Relaxed structures from a DFT study of the reaction O-H* + AlMe2(OiPr) → O-AlMe2* + iPrOH (first ligand exchange) on α-cristobalite SiO2(101) with 4.9 single silanols per nm²

They can include metastable forms, forms that only their symmetry keeps from distorting, and reference structures, such as a clean host or a free molecule. Many lattices were held, and may come from another functional. Learned potentials proposed many of the starting structures, and made any amorphous part.

A slab (1 Al, 2 C, 21 H, 64 O and 32 Si atoms), relaxed in r2SCAN+rVV10 with the first 40 atoms held:
120
Lattice="12.8567 0 0 -2.0524 12.6918 0 0 0 25" pbc="T T F"
H 7.08 2.814 6
H 3.353 5.987 6
H -0.375 9.16 6
H 8.755 12.333 6
H 1.73 0.184 6.474
H 10.859 3.357 6.474
H 7.132 6.53 6.474
H 3.405 9.703 6.474
O 5.86 1.102 7.332
O 2.133 4.275 7.332
O 11.262 7.448 7.332
O 7.535 10.621 7.332
Si 6.589 2.542 7.355
Si 2.862 5.715 7.355
Si -0.866 8.888 7.355
Si 8.264 12.061 7.355
Si 2.254 0.295 7.843
O 9.267 0.518 7.774
Si 11.383 3.467 7.843
O 5.539 3.691 7.774
Si 7.656 6.64 7.843
O 1.812 6.864 7.774
Si 3.929 9.813 7.843
O 10.941 10.037 7.774
O 0 2.816 7.898
O 9.129 5.989 7.898
O 5.402 9.162 7.898
O 1.675 12.335 7.898
Si 5.232 0.017 8.345
O 2.383 1.84 8.29
Si 1.505 3.19 8.345
O 11.512 5.013 8.29
Si 10.634 6.363 8.345
O 7.785 8.186 8.29
Si 6.907 9.536 8.345
O 4.058 11.358 8.29
O 7.806 2.577 8.414
O 4.078 5.75 8.414
O 0.351 8.923 8.414
O 9.481 12.096 8.414
Si 1.645 8.064 8.848
Si 9.105 1.719 8.857
O 10.408 2.673 8.866
Si 5.378 4.895 8.858
O 6.683 5.847 8.865
O 2.956 9.013 8.868
Si 10.784 11.237 8.856
O -0.775 12.199 8.862
O 5.236 0.662 9.827
O 1.531 3.84 9.817
O 10.642 7.005 9.825
O 6.97 10.158 9.829
O 1.394 7.466 10.324
O 8.91 1.149 10.363
O 5.178 4.367 10.375
O 10.623 10.659 10.354
O 0.054 2.172 11.209
Si 0.84 3.588 11.247
O 9.207 5.33 11.247
O 5.496 8.486 11.227
O 1.739 11.673 11.232
Si 4.557 0.401 11.267
Si 9.98 6.758 11.272
Si 6.306 9.888 11.265
O 5.267 11.102 11.55
O 3.564 1.615 11.64
O -0.181 4.793 11.574
O 8.958 7.958 11.623
Si 1.894 7.674 11.847
Si 9.387 1.352 11.901
Si 5.635 4.559 11.919
Si -1.761 10.883 11.892
O 3.367 7.024 12.008
O 10.862 0.761 12.151
O 7.11 3.958 12.152
O 2.052 9.231 12.217
O -0.298 10.273 12.176
O -1.658 12.457 12.245
O 9.457 2.91 12.308
Si 4.874 7.486 12.338
O 5.759 0.414 12.371
Si 12.417 1.137 12.365
O 1.995 3.606 12.378
Si 8.661 4.314 12.395
O 5.725 6.114 12.374
O 11.147 6.778 12.39
O 7.423 9.911 12.427
Si 1.264 10.64 12.415
Si -0.401 5.898 12.742
Si 5.022 12.237 12.66
O 8.345 0.513 12.839
Si 3.312 2.756 12.768
O 4.593 3.743 12.85
O 0.877 6.888 12.833
Si 8.782 9.082 12.789
O 10.012 10.128 12.821
O 4.987 8.351 13.725
O -0.2 1.845 13.815
O 8.868 5.019 13.849
O 1.65 11.287 13.814
O -0.746 5.153 14.147
H 5.003 10.47 14.069
O 4.637 11.378 14.056
H 0.703 1.781 14.164
O 2.919 2.106 14.201
H 9.776 5.044 14.186
O 8.645 8.396 14.244
H -0.415 4.254 14.269
H 8.483 7.447 14.279
H 4.516 8.052 14.511
H 3.536 1.517 14.654
Al 2.904 11.351 15.033
H 5.383 1.221 15.334
H 2.738 8.806 15.412
C 5.038 0.385 15.959
C 3.124 9.653 15.995
H 4.161 9.434 16.285
H 4.095 0.684 16.434
H 5.766 0.329 16.778
H 2.551 9.651 16.929

A slab (1 Al, 2 C, 21 H, 64 O and 32 Si atoms), relaxed in r2SCAN+rVV10 with the first 40 atoms held:
120
Lattice="12.8567 0 0 -2.0524 12.6918 0 0 0 25" pbc="T T F"
H 7.08 2.814 6
H 3.353 5.987 6
H -0.375 9.16 6
H 8.755 12.333 6
H 1.73 0.184 6.474
H 10.859 3.357 6.474
H 7.132 6.53 6.474
H 3.405 9.703 6.474
O 5.86 1.102 7.332
O 2.133 4.275 7.332
O 11.262 7.448 7.332
O 7.535 10.621 7.332
Si 6.589 2.542 7.355
Si 2.862 5.715 7.355
Si -0.866 8.888 7.355
Si 8.264 12.061 7.355
Si 2.254 0.295 7.843
O 9.267 0.518 7.774
Si 11.383 3.467 7.843
O 5.539 3.691 7.774
Si 7.656 6.64 7.843
O 1.812 6.864 7.774
Si 3.929 9.813 7.843
O 10.941 10.037 7.774
O 0 2.816 7.898
O 9.129 5.989 7.898
O 5.402 9.162 7.898
O 1.675 12.335 7.898
Si 5.232 0.017 8.345
O 2.383 1.84 8.29
Si 1.505 3.19 8.345
O 11.512 5.013 8.29
Si 10.634 6.363 8.345
O 7.785 8.186 8.29
Si 6.907 9.536 8.345
O 4.058 11.358 8.29
O 7.806 2.577 8.414
O 4.078 5.75 8.414
O 0.351 8.923 8.414
O 9.481 12.096 8.414
Si 9.105 1.717 8.861
O 10.408 2.674 8.863
Si 5.379 4.895 8.854
O 6.682 5.85 8.866
Si 1.654 8.067 8.855
O 2.955 9.022 8.866
Si 10.774 11.238 8.853
O -0.774 12.187 8.866
O 5.25 0.64 9.833
O 1.514 3.825 9.829
O 10.665 7.007 9.82
O 6.954 10.174 9.814
O 10.519 10.669 10.343
O 8.908 1.162 10.364
O 5.179 4.37 10.372
O 1.496 7.502 10.366
O 9.167 5.356 11.218
Si 9.955 6.772 11.242
O 5.378 8.611 11.237
Si 6.217 10.012 11.227
Si 4.568 0.44 11.281
O 0.035 2.181 11.254
Si 0.828 3.595 11.268
O 1.618 11.777 11.256
O 5.242 11.262 11.449
O 8.931 7.989 11.528
O 3.61 1.711 11.571
O -0.176 4.824 11.585
Si 9.33 1.372 11.918
Si 5.62 4.605 11.914
Si 1.882 7.769 11.917
Si 10.984 10.87 11.881
O -0.403 10.244 12.073
O 10.812 0.788 12.182
O 7.088 4.014 12.192
O 9.436 2.946 12.288
O 5.727 6.187 12.283
O 3.36 7.214 12.289
O 1.976 9.343 12.259
O -1.746 12.433 12.269
O 5.696 0.392 12.433
Si 12.365 1.142 12.396
O 1.981 3.623 12.404
Si 8.65 4.346 12.388
O 11.097 6.795 12.389
Si 4.916 7.569 12.379
O 7.362 9.974 12.37
Si 1.115 10.708 12.364
Si 3.326 2.787 12.747
Si -0.43 5.939 12.737
Si 8.669 9.082 12.697
O 8.271 0.589 12.848
O 0.82 6.965 12.833
O 9.942 10.069 12.836
Si 4.986 12.215 12.757
O 4.552 3.844 12.857
O 8.909 5.078 13.826
O 5.321 8.297 13.844
O 1.29 11.417 13.817
O -0.228 1.826 13.852
O 4.802 11.293 14.028
O 3.003 2.022 14.146
H 6.28 8.189 14.057
O 8.243 8.276 14.057
H 0.681 1.773 14.182
H 9.813 5.018 14.169
O -0.776 5.207 14.15
H 8.625 7.397 14.197
H 3.391 1.146 14.274
H -0.4 4.333 14.31
H 1.749 10.907 14.498
H 2.306 8.946 14.828
Al 4.782 9.855 15.019
C 2.987 9.309 15.605
H 7.21 10.156 15.855
H 2.469 10.098 16.17
H 3.082 8.479 16.316
C 6.267 9.796 16.279
H 6.461 8.8 16.694
H 6.046 10.444 17.136

A slab (1 Al, 2 C, 21 H, 64 O and 32 Si atoms), relaxed in r2SCAN+rVV10 with the first 40 atoms held:
120
Lattice="12.8567 0 0 -2.0524 12.6918 0 0 0 25" pbc="T T F"
H 7.08 2.814 6
H 3.353 5.987 6
H -0.375 9.16 6
H 8.755 12.333 6
H 1.73 0.184 6.474
H 10.859 3.357 6.474
H 7.132 6.53 6.474
H 3.405 9.703 6.474
O 5.86 1.102 7.332
O 2.133 4.275 7.332
O 11.262 7.448 7.332
O 7.535 10.621 7.332
Si 6.589 2.542 7.355
Si 2.862 5.715 7.355
Si -0.866 8.888 7.355
Si 8.264 12.061 7.355
Si 2.254 0.294 7.843
O 9.266 0.518 7.774
Si 11.383 3.467 7.843
O 5.539 3.691 7.774
Si 7.656 6.64 7.843
O 1.812 6.864 7.774
Si 3.929 9.813 7.843
O 10.942 10.037 7.774
O 0 2.816 7.898
O 9.129 5.989 7.898
O 5.402 9.162 7.898
O 1.675 12.335 7.898
Si 5.232 0.017 8.345
O 2.383 1.84 8.29
Si 1.505 3.19 8.345
O 11.512 5.013 8.29
Si 10.634 6.363 8.345
O 7.785 8.186 8.29
Si 6.907 9.536 8.345
O 4.058 11.358 8.29
O 7.806 2.577 8.414
O 4.078 5.75 8.414
O 0.351 8.923 8.414
O 9.48 12.096 8.414
Si 9.105 1.718 8.857
O 10.407 2.674 8.868
Si 5.379 4.895 8.855
O 6.682 5.849 8.866
Si 1.651 8.065 8.853
O 2.955 9.02 8.865
Si 10.782 11.237 8.856
O -0.776 12.198 8.864
O 5.227 0.672 9.822
O 1.51 3.839 9.82
O 10.64 7.001 9.827
O 6.953 10.194 9.813
O 1.46 7.478 10.345
O 8.909 1.139 10.359
O 5.192 4.347 10.366
O 10.607 10.652 10.351
O 5.456 8.524 11.18
Si 6.25 9.933 11.23
O 1.67 11.743 11.233
Si 4.524 0.45 11.258
O 0.012 2.218 11.251
Si 0.815 3.626 11.255
O 9.181 5.358 11.27
Si 9.963 6.78 11.27
O 5.212 11.14 11.529
O 3.557 1.692 11.613
O -0.185 4.856 11.569
O 8.946 7.996 11.591
Si 9.369 1.352 11.901
Si 5.643 4.574 11.908
Si 1.916 7.742 11.879
Si 11.067 10.89 11.891
O 10.838 0.761 12.178
O 7.107 3.962 12.186
O 3.39 7.136 12.152
O 2.04 9.31 12.201
O -0.33 10.287 12.193
O -1.69 12.469 12.218
O 9.452 2.916 12.28
O 5.763 6.142 12.289
O 5.719 0.452 12.369
Si 12.392 1.149 12.385
O 1.973 3.658 12.382
Si 8.661 4.318 12.41
O 11.119 6.822 12.402
Si 4.935 7.524 12.356
O 7.381 9.973 12.385
Si 1.225 10.699 12.418
Si -0.406 5.963 12.737
Si 8.718 9.123 12.737
Si 4.975 12.263 12.655
O 8.31 0.528 12.834
Si 3.299 2.814 12.759
O 4.575 3.806 12.849
O 0.862 6.962 12.831
O 9.981 10.126 12.825
O 5.188 8.301 13.776
O 1.595 11.353 13.816
O -0.21 1.804 13.853
O 8.916 4.981 13.874
O 4.577 11.405 14.046
O -0.758 5.23 14.148
H 6.078 8.202 14.149
H 4.917 10.489 14.083
H 0.705 1.766 14.173
O 2.905 2.144 14.182
H 9.831 4.956 14.19
O 8.35 8.417 14.158
H -0.301 4.409 14.363
H 8.8 7.597 14.389
H 3.533 1.568 14.638
Al 2.841 11.447 15.046
H 5.382 1.331 15.237
H 3.042 8.908 15.463
C 5.034 0.521 15.893
C 3.037 9.809 16.087
H 4.118 0.86 16.395
H 5.786 0.463 16.689
H 3.95 9.785 16.692
H 2.201 9.696 16.787

A slab (1 Al, 2 C, 21 H, 64 O and 32 Si atoms), relaxed in r2SCAN+rVV10 with the first 40 atoms held:
120
Lattice="12.8567 0 0 -2.0524 12.6918 0 0 0 25" pbc="T T F"
H 7.08 2.814 6
H 3.353 5.987 6
H -0.375 9.16 6
H 8.755 12.333 6
H 1.73 0.184 6.474
H 10.859 3.357 6.474
H 7.132 6.53 6.474
H 3.405 9.703 6.474
O 5.86 1.102 7.332
O 2.133 4.275 7.332
O 11.262 7.448 7.332
O 7.535 10.621 7.332
Si 6.589 2.542 7.355
Si 2.862 5.715 7.355
Si -0.866 8.888 7.355
Si 8.264 12.061 7.355
Si 2.254 0.294 7.843
O 9.266 0.518 7.774
Si 11.383 3.467 7.843
O 5.539 3.691 7.774
Si 7.656 6.64 7.843
O 1.812 6.864 7.774
Si 3.929 9.813 7.843
O 10.942 10.037 7.774
O 0 2.816 7.898
O 9.129 5.989 7.898
O 5.402 9.162 7.898
O 1.675 12.335 7.898
Si 5.232 0.017 8.345
O 2.383 1.84 8.29
Si 1.505 3.19 8.345
O 11.512 5.013 8.29
Si 10.634 6.363 8.345
O 7.785 8.186 8.29
Si 6.907 9.536 8.345
O 4.058 11.358 8.29
O 7.806 2.577 8.414
O 4.078 5.75 8.414
O 0.351 8.923 8.414
O 9.48 12.096 8.414
Si 1.649 8.063 8.848
Si 9.106 1.718 8.862
O 10.41 2.674 8.866
Si 5.379 4.892 8.853
O 6.68 5.849 8.866
O 2.95 9.023 8.869
Si 10.783 11.24 8.852
O -0.771 12.195 8.868
O 5.209 0.671 9.817
O 1.527 3.854 9.811
O 10.663 7.015 9.819
O 6.919 10.168 9.828
O 5.194 4.308 10.349
O 1.432 7.47 10.335
O 8.929 1.163 10.371
O 10.625 10.67 10.36
O 0.092 2.181 11.229
Si 0.845 3.615 11.246
O 9.192 5.368 11.232
Si 4.612 0.508 11.3
Si 9.979 6.784 11.257
O 5.424 8.6 11.318
Si 6.247 9.996 11.287
O 1.795 11.761 11.393
O 3.57 1.696 11.632
O -0.195 4.808 11.568
O 8.972 8.003 11.578
O 5.278 11.251 11.573
Si 9.397 1.382 11.914
Si 5.674 4.571 11.877
Si 1.929 7.661 11.862
Si 11.066 10.896 11.901
O 3.395 7.044 12.081
O 10.881 0.789 12.16
O 7.135 3.949 12.152
O 5.806 6.146 12.188
O 2.053 9.241 12.213
O -0.307 10.298 12.203
O 9.515 2.956 12.274
O -1.664 12.46 12.277
O 5.815 0.582 12.358
Si 12.427 1.16 12.384
O 2.001 3.677 12.372
Si 8.682 4.332 12.38
O 11.137 6.802 12.391
Si 4.921 7.486 12.386
O 7.43 9.987 12.394
Si 1.256 10.618 12.375
Si -0.41 5.917 12.733
Si 8.74 9.107 12.746
Si 3.331 2.844 12.761
O 4.61 3.826 12.847
O 0.87 6.907 12.827
O 10.019 10.106 12.841
Si 5.022 12.319 12.781
O 8.372 0.602 12.885
O -0.169 1.858 13.836
O 8.911 5.041 13.833
O 5.008 8.039 13.9
O 1.567 11.182 13.935
H 0.751 1.856 14.143
O -0.755 5.179 14.143
O 4.623 11.558 14.115
O 2.926 2.19 14.192
H 9.818 5.005 14.171
H 8.65 7.426 14.227
H 5.847 8.38 14.229
O 8.445 8.367 14.159
H -0.404 4.29 14.277
H 0.9 10.891 14.573
H 3.589 1.761 14.75
Al 3.239 11.429 15.162
H 5.207 1.314 15.439
H 3.084 8.886 15.525
C 4.857 0.45 16.021
C 3.012 9.773 16.162
H 3.797 0.583 16.277
H 2.055 9.725 16.697
H 3.789 9.669 16.929
H 5.39 0.526 16.976
